Relaxed structures: P42/nmc Zn3P2(001) on F-43m InP(100)

1 cell of Zn3P2(001) on 4 of InP(100), with [010] along [01-1]; the film is strained by +4.1% and +4.1% in the plane and −4.0% along its normal. The learned potential PET-MAD placed the film on the substrate, for up to three pairs of terminations. DFT then relaxed up to 6 Å on each side of the interface, with the rest of the substrate held and the rest of the film rigid, and the same atoms of each slab alone.

The strained slab of P42/nmc Zn3P2(001) alone (32 P and 48 Zn atoms), relaxed in r2SCAN+rVV10:
80
Lattice="0 8.3241 0 -8.3241 0 0 0 0 35.84" pbc="T T F"
P -0.778 2.119 6.867
P -0.837 6.281 7.052
Zn -0.023 0.042 7.406
Zn -0.015 4.197 7.395
Zn -2.359 2.133 8.599
Zn -7.551 2.126 8.763
Zn -2.361 6.261 8.841
Zn -7.651 6.268 8.959
P -2.894 0.095 9.712
P -2.902 4.137 9.742
P -7.043 0.065 9.835
P -7.047 4.165 9.856
Zn -4.91 8.008 10.842
Zn -4.918 4.476 10.897
Zn -0.881 4.43 11.023
Zn -0.88 8.086 10.997
Zn -2.928 2.051 11.396
Zn -7.093 2.053 11.542
P -4.988 2.118 12.476
P -0.869 2.116 12.531
P -4.989 6.277 12.455
P -0.83 6.279 12.556
Zn -7.046 6.277 13.584
Zn -2.937 6.277 13.582
Zn -4.99 0.321 13.965
Zn -4.992 3.911 13.967
Zn -0.827 0.32 14.077
Zn -0.829 3.912 14.079
P -7.034 4.235 15.209
P -2.947 4.235 15.208
P -7.032 8.321 15.21
P -2.946 8.32 15.208
Zn -7.355 2.115 16.342
Zn -2.625 2.116 16.338
Zn -7.356 6.278 16.453
Zn -2.623 6.278 16.451
Zn -4.989 0.009 16.834
Zn -4.99 4.224 16.836
P -4.99 2.117 17.862
P -0.829 2.116 17.888
P -4.991 6.279 17.958
P -0.829 6.278 17.984
Zn -0.83 0.062 19.009
Zn -0.829 4.17 19.012
Zn -6.785 2.116 19.395
Zn -3.195 2.116 19.395
Zn -6.786 6.277 19.508
Zn -3.194 6.277 19.506
P -7.11 0.073 20.636
P -2.872 0.072 20.637
P -7.109 4.159 20.637
P -2.871 4.16 20.638
Zn -4.99 4.48 21.77
Zn -4.992 8.075 21.768
Zn -0.828 4.482 21.882
Zn -0.829 8.074 21.88
Zn -7.099 2.113 22.262
Zn -2.884 2.112 22.262
P -4.991 2.117 23.29
P -4.992 6.279 23.317
P -0.829 2.117 23.386
P -0.83 6.279 23.412
Zn -7.058 6.262 24.413
Zn -2.925 6.264 24.413
Zn -4.984 0.271 24.8
Zn -4.991 3.95 24.81
Zn -0.831 0.332 24.932
Zn -0.839 3.885 24.948
P -7.08 4.252 26.053
P -2.916 4.25 26.063
P -7.069 8.304 26.05
P -2.904 8.307 26.052
Zn -6.608 2.12 27.012
Zn -3.382 2.107 27.019
Zn -6.655 6.274 27.235
Zn -3.335 6.29 27.238
Zn -5.04 0.011 27.916
Zn -4.993 4.227 27.926
P -4.994 2.118 28.8
P -4.992 6.284 28.96

The interface (32 In, 64 P and 48 Zn atoms), relaxed in r2SCAN+rVV10:
144
Lattice="0 8.3241 0 -8.3241 0 0 0 0 60.48" pbc="T T F"
In -0.001 0.005 7.377
In -4.163 4.167 7.377
P -4.161 1.784 7.582
P 0.001 2.387 7.585
P -8.323 5.946 7.582
P -4.161 6.549 7.585
In -6.242 2.08 9.137
In -2.084 2.08 9.139
In -6.246 6.242 9.139
In -2.08 6.242 9.137
P -6.236 4.16 10.626
P -2.088 4.161 10.626
P -6.25 8.323 10.626
P -2.074 8.322 10.626
In -4.162 0 12.089
In 0 0 12.089
In -4.162 4.162 12.089
In 0 4.162 12.089
P -4.162 2.081 13.561
P 0 2.081 13.561
P -4.162 6.243 13.561
P 0 6.243 13.561
In -6.243 2.081 15.032
In -2.081 2.081 15.032
In -6.243 6.243 15.032
In -2.081 6.243 15.032
P -6.243 0 16.504
P -2.081 0 16.504
P -6.243 4.162 16.504
P -2.081 4.162 16.504
In -4.162 0 17.975
In 0 0 17.975
In -4.162 4.162 17.975
In 0 4.162 17.975
P -4.162 2.081 19.447
P 0 2.081 19.447
P -4.162 6.243 19.447
P 0 6.243 19.447
In -6.243 2.081 20.918
In -2.081 2.081 20.918
In -6.243 6.243 20.918
In -2.081 6.243 20.918
P -6.243 0 22.39
P -2.081 0 22.39
P -6.243 4.162 22.39
P -2.081 4.162 22.39
In -4.162 0 23.861
In 0 0 23.861
In -4.162 4.162 23.861
In 0 4.162 23.861
P -8.264 2.086 25.341
P -4.102 2.078 25.345
P -0.096 6.228 25.321
P -4.253 6.257 25.328
In -2.006 2.009 26.83
In -6.175 2.165 26.828
In -6.36 6.157 26.793
In -2.189 6.32 26.803
P -2.216 4.173 28.296
P -6.396 8.309 28.271
P -5.872 4.239 28.388
P -1.713 8.255 28.386
In -4.051 0.192 29.053
In -8.199 3.978 29.103
Zn -6.991 1.284 30.145
Zn -2.789 2.856 30.172
P -4.819 1.955 30.879
P -0.636 2.224 30.964
Zn -4.573 0.356 32.541
Zn -4.612 3.733 32.451
Zn -0.388 0.49 32.631
Zn -0.325 3.748 32.711
P -2.538 4.196 33.486
P -6.645 8.262 33.542
P -2.502 8.261 33.521
P -6.572 4.212 33.606
Zn -2.189 2.083 34.639
Zn -2.063 6.223 34.643
Zn -6.841 2.056 34.708
Zn -6.927 6.262 34.759
Zn -4.397 4.221 35.255
Zn -4.306 8.313 35.316
P -4.571 2.105 36.228
P -0.406 2.079 36.224
P -0.409 6.238 36.332
P -4.575 6.262 36.332
Zn -0.406 0.022 37.358
Zn -0.407 4.131 37.361
Zn -6.365 2.076 37.744
Zn -2.774 2.074 37.742
Zn -6.366 6.237 37.856
Zn -2.774 6.236 37.854
P -6.689 0.032 38.985
P -2.45 0.03 38.984
P -6.688 4.119 38.986
P -2.451 4.117 38.986
Zn -4.569 4.439 40.118
Zn -4.569 8.033 40.115
Zn -0.408 4.441 40.23
Zn -0.407 8.031 40.228
Zn -6.678 2.075 40.612
Zn -2.463 2.074 40.61
P -4.571 2.075 41.639
P -0.409 2.075 41.735
P -4.57 6.238 41.664
P -0.408 6.237 41.761
Zn -6.624 6.238 42.788
Zn -2.515 6.238 42.786
Zn -4.57 0.28 43.171
Zn -4.57 3.869 43.171
Zn -0.406 0.279 43.283
Zn -0.407 3.871 43.284
P -6.613 4.194 44.414
P -2.526 4.195 44.413
P -6.613 8.279 44.414
P -2.526 8.281 44.414
Zn -6.934 2.075 45.546
Zn -2.205 2.076 45.545
Zn -6.935 6.236 45.658
Zn -2.204 6.238 45.657
Zn -4.567 4.183 46.039
Zn -4.566 8.292 46.038
P -4.571 2.075 47.067
P -0.409 2.077 47.093
P -4.571 6.237 47.162
P -0.409 6.238 47.189
Zn -0.383 0.026 48.147
Zn -0.395 4.126 48.147
Zn -6.325 2.071 48.683
Zn -2.804 2.075 48.668
Zn -6.42 6.232 48.675
Zn -2.712 6.238 48.664
P -6.718 0.023 49.848
P -2.429 0.028 49.837
P -6.708 4.118 49.849
P -2.427 4.12 49.838
Zn -4.564 4.554 50.664
Zn -4.569 7.927 50.657
Zn -0.409 4.555 50.935
Zn -0.418 7.907 50.938
P -4.577 6.245 52.352
P -0.416 6.227 52.593
Zn -6.62 6.271 53.127
Zn -2.533 6.271 53.128

The strained slab of P42/nmc Zn3P2(001) alone (32 P and 48 Zn atoms), relaxed in r2SCAN+rVV10:
80
Lattice="0 8.3241 0 -8.3241 0 0 0 0 36" pbc="T T F"
Zn -6.722 2.052 6.533
Zn -2.517 2.053 6.565
P -4.622 2.085 7.121
P -0.453 2.075 7.262
Zn -4.654 0.408 8.79
Zn -4.656 3.762 8.79
Zn -0.379 0.425 8.973
Zn -0.38 3.733 8.968
P -2.557 4.194 9.787
P -2.557 8.285 9.788
P -6.643 4.203 9.901
P -6.639 8.277 9.903
Zn -2.167 2.076 10.925
Zn -2.037 6.239 10.9
Zn -6.834 2.079 11.042
Zn -6.886 6.239 11.095
Zn -4.241 4.185 11.626
Zn -4.252 8.283 11.62
P -4.593 2.072 12.53
P -0.427 2.075 12.534
P -4.601 6.234 12.627
P -0.433 6.236 12.631
Zn -0.43 0.02 13.657
Zn -0.431 4.129 13.659
Zn -6.389 2.074 14.042
Zn -2.799 2.072 14.041
Zn -6.39 6.235 14.155
Zn -2.798 6.234 14.153
P -6.713 0.03 15.284
P -2.474 0.028 15.284
P -6.713 4.117 15.285
P -2.475 4.115 15.285
Zn -4.593 4.437 16.417
Zn -4.594 8.031 16.414
Zn -0.432 4.439 16.529
Zn -0.432 8.03 16.527
Zn -6.702 2.073 16.911
Zn -2.487 2.071 16.909
P -4.595 2.073 17.938
P -0.433 2.073 18.034
P -4.595 6.236 17.963
P -0.432 6.235 18.06
Zn -6.648 6.236 19.087
Zn -2.54 6.236 19.085
Zn -4.594 0.278 19.47
Zn -4.594 3.867 19.47
Zn -0.43 0.277 19.582
Zn -0.431 3.869 19.583
P -6.637 4.192 20.713
P -2.551 4.193 20.712
P -6.638 8.277 20.713
P -2.55 8.279 20.712
Zn -6.958 2.073 21.845
Zn -2.229 2.074 21.844
Zn -6.96 6.234 21.957
Zn -2.228 6.236 21.956
Zn -4.591 4.181 22.338
Zn -4.59 8.29 22.337
P -4.595 2.073 23.366
P -0.433 2.075 23.392
P -4.595 6.235 23.461
P -0.433 6.236 23.488
Zn -0.407 0.024 24.446
Zn -0.419 4.124 24.446
Zn -6.349 2.07 24.982
Zn -2.829 2.073 24.967
Zn -6.444 6.23 24.974
Zn -2.736 6.236 24.963
P -6.742 0.021 26.147
P -2.453 0.026 26.136
P -6.732 4.116 26.148
P -2.451 4.118 26.137
Zn -4.588 4.552 26.963
Zn -4.593 7.925 26.956
Zn -0.433 4.553 27.234
Zn -0.442 7.905 27.237
P -4.601 6.244 28.651
P -0.44 6.225 28.892
Zn -6.645 6.269 29.426
Zn -2.557 6.269 29.427

The interface (32 In, 64 P and 48 Zn atoms), relaxed in r2SCAN+rVV10:
144
Lattice="0 8.3241 0 -8.3241 0 0 0 0 60.48" pbc="T T F"
P -4.158 2.026 6.888
P -8.32 6.188 6.888
In -5.768 2.087 8.71
In -2.56 2.091 8.721
In -1.606 6.25 8.71
In -6.722 6.253 8.721
P -6.248 0.008 10.122
P -2.081 0.005 10.118
P -6.243 4.167 10.118
P -2.086 4.17 10.122
In -0.003 0.025 11.617
In -0.002 4.137 11.613
In -4.165 4.187 11.617
In -4.164 8.3 11.613
P -4.162 2.081 13.081
P 0 2.081 13.081
P -4.162 6.243 13.081
P 0 6.243 13.081
In -6.243 2.081 14.553
In -2.081 2.081 14.553
In -6.243 6.243 14.553
In -2.081 6.243 14.553
P -6.243 0 16.024
P -2.081 0 16.024
P -6.243 4.162 16.024
P -2.081 4.162 16.024
In -4.162 0 17.496
In 0 0 17.496
In -4.162 4.162 17.496
In 0 4.162 17.496
P -4.162 2.081 18.967
P 0 2.081 18.967
P -4.162 6.243 18.967
P 0 6.243 18.967
In -6.243 2.081 20.439
In -2.081 2.081 20.439
In -6.243 6.243 20.439
In -2.081 6.243 20.439
P -6.243 0 21.91
P -2.081 0 21.91
P -6.243 4.162 21.91
P -2.081 4.162 21.91
In -4.162 0 23.382
In 0 0 23.382
In -4.162 4.162 23.382
In 0 4.162 23.382
P -4.162 2.081 24.853
P 0 2.081 24.853
P -4.162 6.243 24.853
P 0 6.243 24.853
In -2.069 2.021 26.298
In -2.091 6.181 26.302
In -6.264 2.168 26.371
In -6.224 6.327 26.374
P -2.477 4.085 27.702
P -1.672 8.255 27.698
P -5.881 0.114 27.889
P -6.608 4.272 27.892
In -3.638 8.308 29.246
In -4.565 3.9 29.339
In -0.522 4.148 29.269
In -7.915 8.083 29.351
P -0.246 1.992 30.62
P -3.903 6.138 30.566
P -2.203 1.094 31.209
P -1.964 5.241 31.219
Zn -3.4 3.297 31.543
Zn -0.792 7.472 31.527
Zn -4.21 5.926 32.84
Zn -8.289 1.636 32.901
Zn -0.505 5.629 33.126
Zn -3.522 1.372 33.207
P -4.168 3.664 33.928
P -0.017 7.834 33.993
P -8.29 3.648 34.134
P -4.215 7.772 34.238
Zn -6.158 3.128 35.09
Zn -2.101 3.262 35.132
Zn -6.318 8.048 35.281
Zn -2.029 8.011 35.265
Zn -4.049 5.628 35.7
Zn -8.168 5.318 35.921
P -1.968 5.728 36.746
P -6.209 1.561 36.845
P -2.052 1.562 36.767
P -6.1 5.731 36.822
Zn -8.317 1.558 37.871
Zn -4.102 1.558 37.873
Zn -2.045 3.926 38.254
Zn -2.047 7.516 38.256
Zn -6.207 3.926 38.366
Zn -6.208 7.517 38.368
P -4.088 3.603 39.499
P -0.001 3.602 39.497
P -4.09 7.84 39.499
P -0.003 7.841 39.497
Zn -8.004 5.721 40.628
Zn -4.41 5.721 40.631
Zn -8.002 1.559 40.74
Zn -4.412 1.56 40.743
Zn -2.045 3.614 41.123
Zn -2.046 7.83 41.125
P -2.046 1.561 42.247
P -6.209 5.722 42.177
P -2.046 5.722 42.151
P -6.208 1.56 42.274
Zn -6.209 3.667 43.299
Zn -6.209 7.776 43.301
Zn -3.841 5.721 43.684
Zn -0.251 5.721 43.684
Zn -3.842 1.558 43.797
Zn -0.25 1.558 43.795
P -8.252 3.678 44.926
P -4.166 3.678 44.926
P -8.25 7.765 44.927
P -4.165 7.765 44.927
Zn -2.047 3.356 46.058
Zn -2.046 8.085 46.059
Zn -6.209 3.355 46.169
Zn -6.207 8.087 46.171
Zn -8.263 5.718 46.551
Zn -4.154 5.719 46.551
P -2.048 1.56 47.606
P -2.046 5.723 47.58
P -6.209 1.561 47.702
P -6.208 5.723 47.675
Zn -8.321 1.535 48.66
Zn -4.097 1.547 48.66
Zn -6.209 3.864 49.177
Zn -2.046 3.956 49.181
Zn -2.042 7.477 49.196
Zn -6.203 7.572 49.187
P -4.091 3.579 50.351
P 0.001 3.581 50.35
P -8.318 7.869 50.361
P -4.089 7.86 50.362
Zn -7.898 5.721 51.169
Zn -4.525 5.716 51.177
Zn -4.526 1.561 51.448
Zn -7.878 1.57 51.451
P -6.216 5.728 52.865
P -6.198 1.567 53.105
Zn -6.242 3.685 53.641
Zn -6.242 7.772 53.64
